Relaxed structures from a DFT study of these cases:
- off-center O on Si's site in MoSi2 (I4/mmm)
- interstitial O in MoSi2 (I4/mmm)
- off-center O on Mo's site in MoSi2 (I4/mmm)

They can include metastable forms and reference structures, such as a clean host or a free molecule. Learned potentials proposed many of the starting structures, and made any amorphous part.

A periodic cell (Mo75OSi149), relaxed in r2SCAN:
225
Lattice="-16.0086 0 0 0 16.0086 0 -8.0043 8.0043 -11.7282" pbc="T T T"
Mo -14.397 8.006 -11.725
Mo -23.958 8.07 -11.679
Mo -20.808 11.211 -11.727
Mo -11.207 11.196 -11.725
Mo -14.413 17.606 -11.727
Mo -23.972 20.77 -11.697
Mo -11.272 20.757 -11.679
Si -9.574 22.381 -10.522
Si -22.421 9.59 -10.434
Si -19.213 9.603 -10.44
Si -16.007 9.603 -10.44
Si -12.803 9.601 -10.447
Si -9.59 9.599 -10.441
Si -22.41 12.81 -10.438
Si -19.209 12.808 -10.439
Si -16.004 12.802 -10.441
Si -12.804 12.805 -10.44
Si -9.604 12.808 -10.439
Si -22.416 16.015 -10.441
Si -19.211 16.009 -10.439
Si -16.01 16.007 -10.439
Si -12.805 16.011 -10.44
Si -9.605 16.012 -10.439
Si -22.43 19.228 -10.442
Si -19.217 19.214 -10.441
Si -16.012 19.208 -10.438
Si -12.792 19.219 -10.434
Si -9.606 19.217 -10.437
Si -22.418 22.413 -10.437
Si -19.214 22.412 -10.439
Si -16.009 22.411 -10.439
Si -12.801 22.397 -10.441
Si -20.813 8.004 -9.106
Si -17.609 8.005 -9.107
Si -14.403 8.001 -9.111
Si -11.191 7.989 -9.13
Si -8.006 7.993 -9.111
Si -20.811 11.206 -9.107
Si -17.609 11.207 -9.107
Si -14.405 11.203 -9.108
Si -11.203 11.202 -9.111
Si -8.001 11.206 -9.106
Si -20.81 14.41 -9.108
Si -17.608 14.407 -9.107
Si -14.409 14.407 -9.107
Si -11.206 14.407 -9.107
Si -8.004 14.409 -9.107
Si -20.815 17.613 -9.11
Si -17.611 17.608 -9.108
Si -14.408 17.609 -9.107
Si -11.206 17.611 -9.106
Si -8.005 17.613 -9.107
Si -20.815 20.812 -9.107
Si -17.611 20.811 -9.107
Si -14.407 20.808 -9.106
Si -11.195 20.813 -9.111
Si -8.007 20.813 -9.114
Mo -19.207 6.404 -7.816
Mo -16.008 6.405 -7.819
Mo -12.806 6.409 -7.821
Mo -9.601 6.4 -7.83
Mo -6.397 6.402 -7.805
Mo -19.208 9.606 -7.816
Mo -16.008 9.605 -7.818
Mo -12.802 9.6 -7.825
Mo -9.611 9.604 -7.821
Mo -6.398 9.611 -7.813
Mo -19.213 12.807 -7.822
Mo -16.004 12.803 -7.827
Mo -12.806 12.806 -7.818
Mo -9.606 12.806 -7.819
Mo -6.403 12.808 -7.818
Mo -19.211 16.01 -7.82
Mo -16.009 16.011 -7.822
Mo -12.808 16.006 -7.816
Mo -9.606 16.006 -7.816
Mo -6.404 16.006 -7.819
Mo -19.208 19.211 -7.819
Mo -16.01 19.21 -7.818
Mo -12.812 19.205 -7.813
Mo -9.604 19.203 -7.805
Mo -6.399 19.206 -7.814
Si -17.609 4.802 -6.53
Si -14.405 4.804 -6.532
Si -11.205 4.8 -6.535
Si -8.002 4.8 -6.532
Si -4.803 4.802 -6.529
Si -17.609 8.005 -6.529
Si -14.408 8.007 -6.531
Si -11.203 8.001 -6.537
Si -8.002 8.003 -6.535
Si -4.803 8.004 -6.529
Si -17.607 11.209 -6.527
Si -14.41 11.208 -6.53
Si -11.208 11.206 -6.531
Si -8.006 11.203 -6.532
Si -4.801 11.206 -6.529
Si -17.61 14.408 -6.525
Si -14.411 14.406 -6.527
Si -11.207 14.408 -6.529
Si -8.004 14.407 -6.53
Si -4.803 14.408 -6.532
Si -17.609 17.61 -6.532
Si -14.408 17.608 -6.529
Si -11.206 17.61 -6.529
Si -8.004 17.61 -6.529
Si -4.803 17.61 -6.532
Si -19.21 6.404 -5.196
Si -16.008 6.406 -5.197
Si -12.806 6.405 -5.2
Si -9.604 6.402 -5.202
Si -6.401 6.403 -5.197
Si -19.211 9.607 -5.194
Si -16.011 9.61 -5.194
Si -12.807 9.605 -5.2
Si -9.607 9.605 -5.2
Si -6.405 9.603 -5.198
Si -19.199 12.81 -5.196
Si -16.029 12.828 -5.19
Si -12.812 12.809 -5.194
Si -9.607 12.806 -5.197
Si -6.406 12.802 -5.198
Si -19.212 16.01 -5.192
Si -16.012 15.998 -5.196
Si -12.808 16.01 -5.194
Si -9.606 16.008 -5.196
Si -6.403 16.011 -5.198
Si -19.213 19.21 -5.198
Si -16.004 19.213 -5.198
Si -12.805 19.212 -5.198
Si -9.605 19.208 -5.197
Si -6.399 19.206 -5.196
Mo -17.616 14.414 -3.951
Mo -17.608 4.801 -3.909
Mo -14.406 4.807 -3.911
Mo -11.205 4.804 -3.909
Mo -8.003 4.801 -3.907
Mo -4.8 4.805 -3.907
Mo -17.61 8.005 -3.907
Mo -14.408 8.007 -3.911
Mo -11.206 8.004 -3.912
Mo -8.006 8.003 -3.909
Mo -4.803 8.005 -3.908
Mo -17.619 11.202 -3.906
Mo -14.412 11.21 -3.909
Mo -11.209 11.206 -3.911
Mo -8.008 11.204 -3.911
Mo -4.809 11.204 -3.91
Mo -14.404 14.418 -3.906
Mo -11.207 14.408 -3.907
Mo -8.002 14.406 -3.909
Mo -4.803 14.41 -3.909
Mo -17.612 17.61 -3.909
Mo -14.406 17.616 -3.91
Mo -11.207 17.61 -3.908
Mo -8.006 17.606 -3.907
Mo -4.81 17.617 -3.923
Si -16.004 3.206 -2.62
Si -12.804 3.204 -2.622
Si -9.604 3.2 -2.62
Si -6.4 3.198 -2.62
Si -3.202 3.196 -2.622
Si -16.009 6.408 -2.62
Si -12.807 6.406 -2.622
Si -9.604 6.403 -2.622
Si -6.402 6.402 -2.62
Si -3.201 6.405 -2.619
Si -16.02 9.619 -2.612
Si -12.81 9.608 -2.623
Si -9.608 9.605 -2.622
Si -6.406 9.602 -2.622
Si -3.195 9.615 -2.612
Si -16.013 12.811 -2.603
Si -12.82 12.818 -2.612
Si -9.609 12.807 -2.62
Si -6.407 12.802 -2.62
Si -3.231 12.796 -2.599
Si -15.998 16.038 -2.599
Si -12.817 16.002 -2.612
Si -9.607 16.008 -2.619
Si -6.398 16.008 -2.622
Si -3.174 15.981 -2.624
O -2.087 14.893 -1.811
Si -14.395 1.613 -1.282
Si -11.209 1.598 -1.289
Si -8.002 1.599 -1.289
Si -4.775 1.573 -1.299
Si -1.572 1.612 -1.278
Si -14.407 4.806 -1.289
Si -11.206 4.803 -1.289
Si -8.003 4.802 -1.289
Si -4.8 4.8 -1.289
Si -1.598 4.804 -1.288
Si -14.411 8.01 -1.29
Si -11.208 8.006 -1.289
Si -8.005 8.004 -1.289
Si -4.8 8.007 -1.289
Si -1.601 8.013 -1.285
Si -14.406 11.204 -1.289
Si -11.211 11.21 -1.29
Si -8.008 11.205 -1.289
Si -4.815 11.193 -1.282
Si -1.608 11.285 -1.279
Si -14.487 14.415 -1.279
Si -11.215 14.408 -1.285
Si -8.006 14.405 -1.288
Si -4.814 14.379 -1.278
Mo -3.149 15.956 -0.057
Mo -12.793 -0.001 0.001
Mo -9.6 0 0.001
Mo -9.603 3.201 0
Mo -6.396 3.195 -0.001
Mo 0.001 3.223 0
Mo -12.806 6.405 -0.001
Mo -9.605 6.403 -0.002
Mo -6.403 6.402 0
Mo -3.202 6.398 0.001
Mo 0 6.407 0
Mo -12.806 9.604 -0.001
Mo -9.607 9.605 -0.001
Mo -3.201 9.591 0.001
Mo -0.003 9.599 0
Mo -12.8 12.81 0
Mo -9.608 12.806 0
Mo -6.425 12.806 0

A periodic cell (Mo75OSi149), relaxed in r2SCAN:
225
Lattice="-16.0086 0 0 0 16.0086 0 -8.0043 8.0043 -11.7282" pbc="T T T"
Mo -20.813 8.007 -11.726
Mo -14.421 8.003 -11.726
Mo -11.254 8.048 -11.687
Mo -20.813 20.808 -11.726
Mo -14.421 20.812 -11.726
Mo -11.254 20.768 -11.687
Si -9.685 22.412 -10.462
Si -22.404 9.606 -10.441
Si -19.205 9.608 -10.438
Si -16.006 9.604 -10.44
Si -12.797 9.59 -10.44
Si -9.615 9.592 -10.445
Si -22.414 12.804 -10.441
Si -19.211 12.807 -10.439
Si -16.009 12.809 -10.439
Si -12.806 12.804 -10.442
Si -9.606 12.803 -10.443
Si -22.414 16.011 -10.441
Si -19.211 16.009 -10.439
Si -16.009 16.007 -10.439
Si -12.806 16.011 -10.442
Si -9.606 16.013 -10.443
Si -22.404 19.21 -10.441
Si -19.205 19.207 -10.438
Si -16.006 19.211 -10.44
Si -12.797 19.226 -10.44
Si -9.615 19.223 -10.445
Si -22.412 22.412 -10.449
Si -19.205 22.412 -10.439
Si -16.008 22.412 -10.438
Si -12.813 22.412 -10.432
Si -20.81 8.004 -9.108
Si -17.609 8.006 -9.105
Si -14.41 8.005 -9.104
Si -11.218 8.004 -9.105
Si -8.022 7.994 -9.125
Si -20.811 11.207 -9.105
Si -17.608 11.21 -9.104
Si -14.408 11.206 -9.108
Si -11.208 11.203 -9.109
Si -8.009 11.202 -9.11
Si -20.811 14.408 -9.104
Si -17.61 14.408 -9.103
Si -14.408 14.408 -9.108
Si -11.205 14.408 -9.111
Si -8.004 14.408 -9.108
Si -20.811 17.609 -9.105
Si -17.608 17.606 -9.104
Si -14.408 17.609 -9.108
Si -11.208 17.613 -9.109
Si -8.009 17.614 -9.11
Si -20.81 20.811 -9.108
Si -17.609 20.81 -9.105
Si -14.41 20.81 -9.104
Si -11.218 20.812 -9.105
Si -8.022 20.821 -9.125
Mo -19.214 6.403 -7.82
Mo -16.015 6.403 -7.815
Mo -12.82 6.403 -7.803
Mo -9.615 6.403 -7.826
Mo -6.412 6.403 -7.836
Mo -19.212 9.606 -7.817
Mo -16.013 9.608 -7.816
Mo -12.813 9.61 -7.813
Mo -9.601 9.603 -7.822
Mo -6.408 9.599 -7.827
Mo -19.209 12.807 -7.815
Mo -16.008 12.81 -7.815
Mo -12.805 12.808 -7.82
Mo -9.603 12.806 -7.821
Mo -6.404 12.805 -7.819
Mo -19.209 16.008 -7.815
Mo -16.008 16.005 -7.815
Mo -12.805 16.007 -7.82
Mo -9.603 16.01 -7.821
Mo -6.404 16.01 -7.819
Mo -19.212 19.209 -7.817
Mo -16.013 19.208 -7.816
Mo -12.813 19.205 -7.813
Mo -9.601 19.212 -7.822
Mo -6.408 19.217 -7.827
Si -17.61 4.802 -6.529
Si -14.411 4.802 -6.527
Si -11.211 4.803 -6.531
Si -8.01 4.805 -6.536
Si -4.804 4.802 -6.533
Si -17.61 8.005 -6.529
Si -14.411 8.005 -6.527
Si -11.211 8.004 -6.531
Si -8.01 8.002 -6.536
Si -4.804 8.005 -6.533
Si -17.611 11.21 -6.527
Si -14.407 11.206 -6.531
Si -11.204 11.203 -6.535
Si -8.004 11.205 -6.533
Si -4.802 11.209 -6.529
Si -17.609 14.408 -6.507
Si -14.403 14.408 -6.535
Si -11.202 14.408 -6.535
Si -8.004 14.408 -6.532
Si -4.801 14.408 -6.525
Si -17.611 17.606 -6.527
Si -14.407 17.609 -6.531
Si -11.204 17.612 -6.535
Si -8.004 17.61 -6.533
Si -4.802 17.607 -6.529
Si -19.212 6.403 -5.197
Si -16.011 6.403 -5.194
Si -12.812 6.403 -5.195
Si -9.608 6.403 -5.2
Si -6.405 6.403 -5.201
Si -19.213 9.609 -5.195
Si -16.008 9.608 -5.196
Si -12.805 9.603 -5.198
Si -9.604 9.603 -5.2
Si -6.406 9.603 -5.2
Si -19.2 12.823 -5.18
Si -16.008 12.81 -5.196
Si -12.799 12.802 -5.204
Si -9.602 12.806 -5.199
Si -6.403 12.806 -5.196
Si -19.2 15.992 -5.18
Si -16.008 16.005 -5.196
Si -12.799 16.014 -5.204
Si -9.602 16.01 -5.199
Si -6.403 16.009 -5.196
Si -19.213 19.206 -5.195
Si -16.008 19.207 -5.196
Si -12.805 19.212 -5.198
Si -9.604 19.212 -5.2
Si -6.406 19.213 -5.2
Mo -17.611 4.797 -3.907
Mo -14.412 4.801 -3.905
Mo -11.207 4.803 -3.907
Mo -8.005 4.804 -3.912
Mo -4.804 4.803 -3.913
Mo -17.611 8.01 -3.907
Mo -14.412 8.006 -3.905
Mo -11.207 8.004 -3.907
Mo -8.005 8.003 -3.912
Mo -4.804 8.004 -3.913
Mo -17.597 11.218 -3.902
Mo -14.396 11.203 -3.918
Mo -11.201 11.205 -3.91
Mo -8.003 11.204 -3.912
Mo -4.802 11.206 -3.908
Mo -17.59 14.408 -3.878
Mo -14.401 14.408 -3.907
Mo -11.206 14.408 -3.911
Mo -8.005 14.408 -3.909
Mo -4.811 14.408 -3.908
Mo -17.597 17.598 -3.902
Mo -14.396 17.612 -3.918
Mo -11.201 17.61 -3.91
Mo -8.003 17.611 -3.912
Mo -4.802 17.61 -3.908
Si -16.013 3.19 -2.619
Si -12.807 3.202 -2.622
Si -9.603 3.204 -2.622
Si -6.404 3.202 -2.623
Si -3.201 3.194 -2.617
Si -16.01 6.403 -2.62
Si -12.81 6.403 -2.62
Si -9.606 6.403 -2.622
Si -6.404 6.403 -2.623
Si -3.202 6.403 -2.622
Si -16.013 9.617 -2.619
Si -12.807 9.605 -2.622
Si -9.603 9.603 -2.622
Si -6.404 9.605 -2.623
Si -3.201 9.613 -2.617
Si -15.968 12.801 -2.636
Si -12.792 12.795 -2.63
Si -9.599 12.805 -2.622
Si -6.398 12.814 -2.613
Si -3.223 12.804 -2.597
Si -15.968 16.014 -2.636
Si -12.792 16.021 -2.63
Si -9.599 16.01 -2.622
Si -6.398 16.001 -2.613
Si -3.223 16.011 -2.597
O -1.044 14.408 -1.441
Si -14.412 1.589 -1.289
Si -11.2 1.605 -1.289
Si -8.001 1.601 -1.288
Si -4.812 1.605 -1.285
Si -1.62 1.558 -1.29
Si -14.41 4.798 -1.288
Si -11.205 4.804 -1.288
Si -8.003 4.803 -1.288
Si -4.802 4.801 -1.289
Si -1.605 4.797 -1.288
Si -14.41 8.009 -1.288
Si -11.205 8.003 -1.288
Si -8.003 8.004 -1.288
Si -4.802 8.006 -1.289
Si -1.605 8.01 -1.288
Si -14.412 11.218 -1.289
Si -11.2 11.202 -1.289
Si -8.001 11.206 -1.288
Si -4.812 11.202 -1.285
Si -1.62 11.249 -1.29
Si -14.323 14.408 -1.304
Si -11.194 14.408 -1.291
Si -7.998 14.408 -1.285
Si -4.741 14.408 -1.277
Mo -16.056 12.888 -0.077
Mo -16.056 15.928 -0.077
Mo -9.61 0.001 0
Mo -12.81 3.197 0
Mo -9.606 3.203 0.001
Mo -6.406 3.205 0.001
Mo -3.199 3.21 -0.003
Mo 0.002 3.175 0.001
Mo -12.809 6.403 0.001
Mo -9.606 6.403 0.001
Mo -6.403 6.403 -0.001
Mo -3.2 6.403 -0.002
Mo 0 6.403 -0.001
Mo -12.81 9.61 0
Mo -9.606 9.604 0.001
Mo -6.406 9.602 0.001
Mo -3.199 9.597 -0.003
Mo 0.002 9.632 0.001
Mo -9.61 12.806 0
